Relaxed structures: Fm-3m Cu(111) on P63/mmc Cr2AlC(0001)

9 cells of Cu(111) on 7 of Cr2AlC(0001), with [1-10] along [5-4-10]; the film is strained by −1.3% and −1.3% in the plane and +0.9% along its normal. The learned potential PET-MAD placed the film on the substrate, for up to three pairs of terminations. DFT then relaxed up to 6 Å on each side of the interface, with the rest of the substrate held and the rest of the film rigid, and the same atoms of each slab alone.

The strained slab of Fm-3m Cu(111) alone (Cu54), relaxed in r2SCAN+rVV10:
54
Lattice="-1.4121 7.3376 0 -5.6485 -4.8917 0 0 0 24" pbc="T T F"
Cu -4.629 -1.602 6.839
Cu -2.746 0.028 6.839
Cu -5.099 0.843 6.839
Cu -0.863 1.659 6.839
Cu -3.217 2.474 6.839
Cu -5.57 3.289 6.839
Cu -1.334 4.105 6.839
Cu -3.687 4.92 6.839
Cu -1.805 6.55 6.839
Cu -5.57 -4.318 8.892
Cu -3.687 -2.687 8.892
Cu -6.041 -1.872 8.892
Cu -1.804 -1.057 8.892
Cu -4.158 -0.242 8.892
Cu -6.511 0.574 8.892
Cu -2.275 1.389 8.892
Cu -4.629 2.204 8.892
Cu -2.746 3.835 8.892
Cu -5.099 -2.957 10.957
Cu -3.216 -1.327 10.957
Cu -5.57 -0.511 10.957
Cu -1.334 0.304 10.957
Cu -3.687 1.119 10.957
Cu -6.041 1.934 10.957
Cu -1.804 2.75 10.957
Cu -4.158 3.565 10.957
Cu -2.275 5.196 10.957
Cu -4.63 -1.605 13.022
Cu -2.748 0.026 13.022
Cu -5.101 0.841 13.022
Cu -0.865 1.656 13.022
Cu -3.218 2.472 13.022
Cu -5.572 3.287 13.022
Cu -1.336 4.102 13.022
Cu -3.689 4.917 13.022
Cu -1.806 6.548 13.022
Cu -5.577 -4.329 15.071
Cu -3.695 -2.699 15.071
Cu -6.048 -1.883 15.071
Cu -1.812 -1.068 15.071
Cu -4.165 -0.253 15.071
Cu -6.519 0.562 15.071
Cu -2.282 1.378 15.071
Cu -4.636 2.193 15.071
Cu -2.753 3.824 15.071
Cu -5.106 -2.97 17.119
Cu -3.224 -1.339 17.119
Cu -5.577 -0.524 17.119
Cu -1.341 0.292 17.119
Cu -3.694 1.107 17.119
Cu -6.048 1.922 17.119
Cu -1.812 2.737 17.119
Cu -4.165 3.553 17.119
Cu -2.282 5.183 17.119

The interface (Al14C14Cr28Cu54), relaxed in r2SCAN+rVV10:
110
Lattice="-1.4121 7.3376 0 -5.6485 -4.8917 0 0 0 36" pbc="T T F"
Cr -5.646 -3.261 6.532
Cr -4.234 -0.815 6.532
Cr -1.41 -0.815 6.532
Cr -5.646 1.631 6.532
Cr -2.822 1.631 6.532
Cr -4.234 4.077 6.532
Cr -1.41 4.077 6.532
C -5.647 -4.89 7.543
C -4.235 -2.445 7.543
C -5.647 0.001 7.543
C -2.823 0.001 7.543
C -4.235 2.447 7.543
C -1.411 2.447 7.543
C -2.823 4.893 7.543
Cr -5.645 -1.629 8.637
Cr -2.82 -1.629 8.637
Cr -4.232 0.816 8.637
Cr -1.408 0.816 8.637
Cr -5.645 3.262 8.637
Cr -2.82 3.262 8.637
Cr -1.408 5.708 8.637
Al -5.649 -3.261 10.736
Al -4.236 -0.815 10.736
Al -1.412 -0.815 10.736
Al -5.649 1.631 10.736
Al -2.824 1.631 10.736
Al -4.236 4.076 10.736
Al -1.412 4.076 10.736
Cr -5.648 -1.628 12.807
Cr -2.818 -1.63 12.81
Cr -4.232 0.816 12.814
Cr -1.41 0.817 12.814
Cr -5.647 3.257 12.811
Cr -2.825 3.262 12.815
Cr -1.41 5.708 12.816
C -4.235 -2.447 13.867
C -5.646 -0.002 13.88
C -2.819 0.003 13.881
C -7.058 2.444 13.881
C -4.235 2.442 13.885
C -1.414 2.447 13.879
C -2.825 4.892 13.883
Cr -5.646 -3.255 14.934
Cr -4.229 -0.824 14.935
Cr -1.41 -0.813 14.948
Cr -4.247 4.074 14.942
Cr -1.411 4.075 14.945
Cr -5.646 1.623 14.95
Cr -2.822 1.632 14.956
Al -5.633 -1.608 16.974
Al -2.806 -1.644 16.981
Al -4.189 0.75 16.992
Al -1.367 0.869 16.992
Al -5.695 3.225 16.983
Al -2.883 3.3 16.992
Al -1.416 5.694 16.989
Cu -5.773 -2.897 19.068
Cu -3.978 -1.139 19.071
Cu -6.272 -0.377 19.111
Cu -6.724 2.093 19.119
Cu -4.74 3.768 19.129
Cu -2.914 5.322 19.108
Cu -2.098 0.38 19.23
Cu -4.413 1.335 19.293
Cu -2.431 2.814 19.282
Cu -4.811 -3.921 21.222
Cu -2.961 -2.248 21.224
Cu -5.331 -1.482 21.209
Cu -1.063 -0.656 21.264
Cu -3.449 0.162 21.29
Cu -5.806 0.964 21.281
Cu -1.52 1.766 21.288
Cu -3.893 2.627 21.311
Cu -2.027 4.247 21.273
Cu -4.371 -2.553 23.306
Cu -2.485 -0.923 23.333
Cu -4.846 -0.117 23.333
Cu -0.594 0.705 23.334
Cu -2.956 1.521 23.347
Cu -5.316 2.337 23.339
Cu -1.075 3.153 23.329
Cu -3.435 3.978 23.339
Cu -1.549 5.597 23.346
Cu -5.784 -2.832 25.409
Cu -3.901 -1.201 25.409
Cu -6.255 -0.386 25.409
Cu -2.018 0.43 25.409
Cu -4.372 1.245 25.409
Cu -6.726 2.06 25.409
Cu -2.489 2.875 25.409
Cu -4.843 3.691 25.409
Cu -2.96 5.321 25.409
Cu -4.848 -3.925 27.458
Cu -2.965 -2.295 27.458
Cu -5.319 -1.48 27.458
Cu -1.083 -0.664 27.458
Cu -3.436 0.151 27.458
Cu -5.79 0.966 27.458
Cu -1.553 1.782 27.458
Cu -3.907 2.597 27.458
Cu -2.024 4.227 27.458
Cu -4.377 -2.566 29.506
Cu -2.494 -0.935 29.506
Cu -4.848 -0.12 29.506
Cu -0.612 0.695 29.506
Cu -2.965 1.511 29.506
Cu -5.319 2.326 29.506
Cu -1.082 3.141 29.506
Cu -3.436 3.957 29.506
Cu -1.553 5.587 29.506
